Relaxed surfaces of BaLa8 (I4/mmm)

Miller indices refer to the conventional cell with roughly a = 11.4 Å, c = 5.4 Å. A slab's termination, or an adsorbate's site, needn't be the most stable one. Unless it was free, the lattice is the bulk crystal's, which may come from another functional.

A (301) slab (4 Ba and 32 La atoms), relaxed in r2SCAN+rVV10:
36
Lattice="11.2167 0 0 5.3868 9.8386 0 0 0 25.2867" pbc="T T F"
Ba 7.257 4.3 7.439
La 1.671 0.99 7.759
La 5.331 0.804 8.239
La 9.333 0.87 8.201
La 3.265 4.29 8.239
La 5.245 7.769 8.201
La 11.217 4.211 8.278
La 9.081 7.817 8.278
La 12.781 7.574 8.56
La 10.971 2.225 10.909
La 7.22 8.554 10.909
La 7.413 1.939 10.951
La 9.271 5.494 10.992
La 5.261 5.571 10.951
Ba 3.633 2.153 11.057
La 14.788 8.763 11.235
La 12.862 5.35 11.355
La 10.869 8.713 11.355
La 9.325 3.254 13.931
La 7.332 6.617 13.931
La 5.406 3.203 14.052
Ba 16.562 9.814 14.23
La 7.395 0.189 14.336
La 3.717 6.395 14.336
La 10.923 6.473 14.295
La 12.975 3.412 14.378
La 9.224 9.742 14.378
La 7.413 4.393 16.727
La 9.477 1.324 17.048
La 11.114 4.15 17.009
La 5.713 7.677 17.048
La 8.977 7.755 17.009
La 5.475 1.258 17.085
La 3.733 4.198 17.085
La 1.92 1.138 17.528
Ba 12.938 7.666 17.848

A (110) slab (2 Ba and 16 La atoms), relaxed in r2SCAN+rVV10 with the first 6 atoms held:
18
Lattice="5.1821 0 0 2.591 8.0866 0 0 0 29.2387" pbc="T T F"
La 0 0 13.05
La 2.591 2.734 13.252
La 5.182 5.352 13.252
Ba 2.591 0 15.987
La 5.182 2.937 15.987
La 2.591 5.15 15.987
Ba 0 0 7.445
La 2.591 2.813 8.392
La 5.182 5.273 8.392
La 2.591 0 10.709
La 5.182 2.733 10.717
La 2.591 5.354 10.717
La 2.591 2.735 18.629
La 5.182 5.352 18.629
La 0 0 18.766
La 2.591 0 21.089
La 5.182 2.698 21.115
La 2.591 5.389 21.115

A (001) slab (4 Ba and 32 La atoms), relaxed in r2SCAN+rVV10:
36
Lattice="11.4361 0 0 0 11.4361 0 0 0 23.5731" pbc="T T F"
Ba 0 0 7.352
La 3.731 3.731 8.04
La 7.705 3.731 8.04
La 3.731 7.705 8.04
La 7.705 7.705 8.04
La 3.914 0 8.253
La 7.523 0 8.253
La 0 3.914 8.253
La 0 7.523 8.253
Ba 5.718 5.718 10.394
La 2.012 2.012 10.499
La 9.425 2.012 10.499
La 2.012 9.425 10.499
La 9.425 9.425 10.499
La 5.718 1.877 10.638
La 1.877 5.718 10.638
La 9.56 5.718 10.638
La 5.718 9.56 10.638
La 3.841 0 12.935
La 7.595 0 12.935
La 0 3.841 12.935
La 0 7.595 12.935
La 3.707 3.707 13.074
La 7.73 3.707 13.074
La 3.707 7.73 13.074
La 7.73 7.73 13.074
Ba 0 0 13.179
La 5.718 1.804 15.32
La 1.804 5.718 15.32
La 9.632 5.718 15.32
La 5.718 9.632 15.32
La 1.987 1.987 15.533
La 9.45 1.987 15.533
La 1.987 9.45 15.533
La 9.45 9.45 15.533
Ba 5.718 5.718 16.221

A (211) slab (3 Ba and 24 La atoms), relaxed in r2SCAN+rVV10:
27
Lattice="8.4915 0 0 -2.3718 10.9631 0 0 0 25.542" pbc="T T F"
La 3.01 2.532 8.129
La 1.988 6.128 8.21
La 1.22 9.712 8.278
Ba 5.85 10.819 8.375
La -0.607 3.827 9.033
La -1.407 7.017 9.177
La 5.059 0.949 10.441
La 4.36 4.755 10.545
La 3.629 8.319 10.58
La 1.943 2.206 11.409
La 0.155 9.443 11.471
La 1.091 5.873 11.601
La 6.206 7.022 12.732
Ba 6.91 3.332 12.771
La 5.243 10.606 12.81
La 4.238 0.791 13.941
La 3.386 4.458 14.133
La 2.803 8.184 14.071
La 0.969 1.909 14.997
La -0.672 9.309 14.962
La 0.271 5.715 15.101
La 4.365 10.61 16.365
La 5.936 2.837 16.509
Ba 5.599 6.809 17.167
La 3.341 0.536 17.332
La 1.737 7.916 17.264
La 2.32 4.132 17.413

A (411) slab (5 Ba and 40 La atoms), relaxed in r2SCAN+rVV10 with the first 15 atoms held:
45
Lattice="11.2167 0 0 2.2388 12.3542 0 0 0 27.3095" pbc="T T F"
La 1.796 0.51 11.903
La 9.245 0.357 12.038
La 5.563 0.398 12.073
La 1.917 9.403 12.791
Ba 5.83 9.53 12.9
La 9.743 9.656 13.01
La 3.859 6.307 13.727
La 11.392 6.348 13.762
La 7.626 6.195 13.898
La 9.421 3.334 14.348
La 1.971 3.222 14.519
La 5.654 3.182 14.483
La 9.543 12.228 15.236
Ba 0 0 15.346
La 3.913 0.126 15.455
Ba 1.789 4.246 7.754
La 8.953 3.404 8.343
La 5.747 3.512 8.378
La 11.028 0.611 8.989
La 3.691 0.609 9.054
La 7.303 0.586 9.053
La 3.782 9.853 9.577
La 7.654 10.077 9.683
La 11.44 9.918 9.829
Ba 9.48 6.671 10.144
La 5.651 6.471 10.573
La 2.173 6.788 10.729
La 11.212 3.362 11.328
La 3.777 3.526 11.284
La 7.533 3.511 11.366
La 11.43 9.171 16.009
La 7.721 9.209 16.089
La 3.965 9.069 16.23
La 9.532 6.138 16.748
La 5.73 6.17 16.738
La 2.012 6.044 16.89
La 3.698 2.761 17.589
La 11.539 2.98 17.592
Ba 7.616 3.026 18.315
La 7.929 11.869 18.415
La 11.654 11.735 18.483
La 4.316 12.046 18.705
La 2.322 8.986 19.01
La 9.802 8.803 19.056
La 6.028 8.889 19.097

A (411) slab (10 Ba and 80 La atoms), relaxed in r2SCAN+rVV10 with the first 36 atoms held:
90
Lattice="11.2167 0 0 4.4775 24.7085 0 0 0 28.2458" pbc="T T F"
La 1.796 0.51 11.903
La 4.034 12.864 11.903
La 9.245 0.357 12.038
La 11.484 12.711 12.038
La 5.563 0.398 12.073
La 7.801 12.752 12.073
La 1.917 9.403 12.791
La 4.156 21.758 12.791
Ba 5.83 9.53 12.9
Ba 8.069 21.884 12.9
La 9.743 9.656 13.01
La 11.981 22.01 13.01
La 3.859 6.307 13.727
La 6.097 18.662 13.727
La 11.392 6.348 13.762
La 13.631 18.702 13.762
La 7.626 6.195 13.898
La 9.864 18.55 13.898
La 9.421 3.334 14.348
La 11.66 15.689 14.348
La 1.971 3.222 14.519
La 5.654 3.182 14.483
La 7.893 15.536 14.483
La 4.21 15.577 14.519
La 9.543 12.228 15.236
La 11.782 24.582 15.236
Ba 0 0 15.346
Ba 2.239 12.354 15.346
La 3.913 0.126 15.455
La 6.151 12.481 15.455
La 11.484 9.132 16.173
La 7.801 9.173 16.208
La 10.04 21.527 16.208
La 13.723 21.486 16.173
La 4.034 9.02 16.343
La 6.273 21.374 16.343
Ba 1.803 4.237 7.829
La 8.916 3.31 8.511
La 5.718 3.37 8.468
La 7.235 0.346 8.699
La 3.752 0.606 9.044
La 11.02 0.654 9.019
La 13.295 13.255 9.022
La 9.513 13.388 9.036
La 5.759 13.153 9.079
La 3.749 9.999 9.543
La 6.007 22.201 9.617
La 11.386 10.251 9.706
La 7.751 10.428 9.692
Ba 11.687 18.787 9.884
La 13.654 22.225 9.917
La 9.954 22.397 9.859
Ba 9.478 6.843 10.047
La 5.58 6.499 10.425
La 7.788 18.833 10.599
La 4.419 19.027 10.621
La 2.13 6.985 10.711
La 11.18 3.404 11.401
La 3.754 3.577 11.358
La 7.597 3.575 11.382
La 6.01 15.838 11.444
La 9.725 15.8 11.514
La 13.523 15.76 11.537
La 11.799 18.438 16.732
La 8.001 18.478 16.708
La 5.867 6.126 16.844
La 4.297 18.4 16.802
La 2.076 5.953 16.887
La 9.449 5.954 16.864
La 3.7 2.545 17.535
La 5.889 15.212 17.625
La 13.736 15.406 17.647
La 11.467 3.031 17.821
Ba 7.568 2.687 18.199
La 7.87 12.014 18.329
La 11.57 11.841 18.387
Ba 9.837 15.452 18.361
La 10.138 23.988 18.539
La 4.3 12.037 18.628
La 13.773 23.81 18.554
La 6.558 24.24 18.703
La 2.078 8.924 19.202
La 6.027 8.875 19.226
La 12.011 20.851 19.21
La 8.229 20.983 19.223
La 4.548 21.085 19.167
La 9.811 9.184 19.547
La 8.131 6.219 19.735
La 11.329 6.16 19.778
Ba 4.026 5.293 20.417

A (101) slab (6 Ba and 48 La atoms), relaxed in r2SCAN+rVV10:
54
Lattice="11.4361 0 0 0 12.5555 0 0 0 29.9603" pbc="T T F"
Ba 0 12.32 7.676
La 4.004 0.078 8.429
La 7.432 0.078 8.429
La 5.718 3.174 9.308
La 2.283 2.75 9.425
La 9.153 2.75 9.425
La 3.713 9.219 9.405
La 7.723 9.219 9.405
La 0 9.209 9.812
La 3.714 5.507 11.123
La 7.722 5.507 11.123
La 0 5.727 11.159
La 5.718 12.104 11.17
La 2.104 11.729 11.295
La 9.333 11.729 11.295
Ba 0 2.157 12.363
La 3.839 2.156 12.462
La 7.597 2.156 12.462
La 1.857 8.404 12.6
La 9.579 8.404 12.6
Ba 5.718 8.544 12.592
La 2.036 5.048 14.165
La 9.401 5.048 14.165
La 5.718 4.866 14.263
La 0 11.123 14.276
La 3.67 11.304 14.305
La 7.767 11.304 14.305
La 2.049 1.39 15.656
La 9.388 1.39 15.656
La 5.718 1.571 15.684
La 0 7.828 15.697
La 3.682 7.647 15.796
La 7.754 7.647 15.796
Ba 0 4.15 17.368
La 3.861 4.291 17.36
La 7.575 4.291 17.36
La 1.879 10.539 17.499
La 9.557 10.539 17.499
Ba 5.718 10.537 17.597
La 3.614 0.965 18.666
La 7.822 0.965 18.666
La 0 0.59 18.79
La 5.718 6.967 18.802
La 2.004 7.188 18.837
La 9.432 7.188 18.837
La 5.718 3.485 20.148
La 3.435 9.944 20.536
La 8.001 9.944 20.536
La 2.005 3.475 20.555
La 9.431 3.475 20.555
La 0 9.52 20.652
La 1.714 0.06 21.531
La 9.722 0.06 21.531
Ba 5.718 0.374 22.285
